Relaxed crystal structures

TeO2 (Fm-3m), relaxed in HSE06:
{"group": "Fm-3m", "cell": {"a": 5.296}, "sites": [["Te", "4a", 0, 0, 0], ["O", "8c", 0.25, 0.25, 0.25]]}

TeO2 (P42/mnm), relaxed in HSE06:
{"group": "P4_2/mnm", "cell": {"a": 5.04, "c": 3.376}, "sites": [["Te", "2a", 0, 0, 0], ["O", "4f", 0.3024, 0.3024, 0]]}

TeO2 (Pbcn), relaxed in HSE06:
{"group": "Pbcn", "cell": {"a": 6.758, "b": 5.695, "c": 5.229}, "sites": [["Te", "4c", 0, 0.1499, 0.25], ["O", "8d", 0.1642, 0.0709, 0.5745]]}

TeO (P42/mmc), relaxed in HSE06:
{"group": "P4_2/mmc", "cell": {"a": 3.632, "c": 5.571}, "sites": [["Te", "2c", 0, 0.5, 0], ["O", "2e", 0, 0, 0.25]]}

TeO2 (I41/amd), relaxed in HSE06:
{"group": "I4_1/amd", "origin": 2, "cell": {"a": 4.207, "c": 10.873}, "sites": [["Te", "4a", 0, 0.75, 0.125], ["O", "8e", 0, 0.25, 0.0782]]}

TeO2 (P41212), relaxed in HSE06:
{"group": "P4_12_12", "cell": {"a": 4.572, "c": 10.211}, "sites": [["Te", "4a", 0.1378, 0.1378, 0], ["O", "8b", 0.3578, 0.0091, 0.1719]]}
